Relaxed surfaces of MoTi2Fe6 (P63/mmc)

Miller indices refer to the conventional cell with roughly a = 4.8 Å, c = 23.6 Å. A slab's termination, or an adsorbate's site, needn't be the most stable one. Unless it was free, the lattice is the bulk crystal's, which may come from another functional.

A (0001) slab (24 Fe, 4 Mo and 8 Ti atoms, net moment 49.8 μB), relaxed in r2SCAN with the first 22 atoms held:
36
Lattice="4.825 0 0 -2.4125 4.1786 0 0 0 37.7365" pbc="T T F"
Mo 0 0 11.811
Fe 2.412 0.02 13.236
Fe 1.223 2.08 13.236
Fe 3.602 2.08 13.236
Mo 0 0 14.66
Fe 0 2.786 15.207
Ti 2.412 1.393 15.606
Fe 0 1.391 17.159
Fe -1.208 3.483 17.159
Fe 1.208 3.483 17.159
Ti 2.412 1.393 18.615
Fe 0 0 19.122
Ti 0 2.786 19.628
Fe 1.205 0.695 21.084
Fe 3.62 0.695 21.084
Fe 2.412 2.788 21.084
Ti 0 2.786 22.637
Fe 2.412 1.393 23.037
Mo 0 0 23.583
Fe -1.189 2.099 25.007
Fe 1.189 2.099 25.007
Fe 0 4.159 25.007
Fe 0 0 7.379
Ti 2.412 1.393 7.975
Fe 0 1.391 9.291
Fe -1.208 3.483 9.291
Fe 1.208 3.483 9.291
Ti 2.412 1.393 10.886
Fe 0 2.786 11.244
Mo 0 0 26.427
Fe 2.412 1.393 26.983
Ti 0 2.786 27.34
Fe 1.19 0.687 28.94
Fe 3.635 0.687 28.94
Fe 2.412 2.805 28.94
Ti 0 2.786 30.144

A (0001) slab (24 Fe, 4 Mo and 8 Ti atoms, net moment 52.7 μB), relaxed in r2SCAN with the first 20 atoms held:
36
Lattice="4.825 0 0 -2.4125 4.1786 0 0 0 36.69" pbc="T T F"
Fe 2.412 1.393 11.691
Ti 0 2.786 12.09
Fe 1.205 0.695 13.643
Fe 3.62 0.695 13.643
Fe 2.412 2.788 13.643
Ti 0 2.786 15.099
Fe 0 0 15.606
Ti 2.412 1.393 16.113
Fe 0 1.391 17.569
Fe -1.208 3.483 17.569
Fe 1.208 3.483 17.569
Ti 2.412 1.393 19.122
Fe 0 2.786 19.521
Mo 0 0 20.067
Fe 2.412 0.02 21.492
Fe 1.223 2.08 21.492
Fe 3.602 2.08 21.492
Mo 0 0 22.916
Fe 0 2.786 23.463
Ti 2.412 1.393 23.862
Ti 0 2.786 7.515
Fe 2.412 1.393 7.655
Mo 0 0 8.402
Fe -1.197 2.095 9.717
Fe 1.197 2.095 9.717
Fe 0 4.167 9.717
Mo 0 0 11.148
Fe 0 1.392 25.419
Fe -1.207 3.482 25.419
Fe 1.207 3.482 25.419
Ti 2.412 1.393 26.875
Fe 0 0 27.385
Ti 0 2.786 27.959
Fe 1.222 0.705 29.296
Fe 3.603 0.705 29.296
Fe 2.412 2.768 29.296
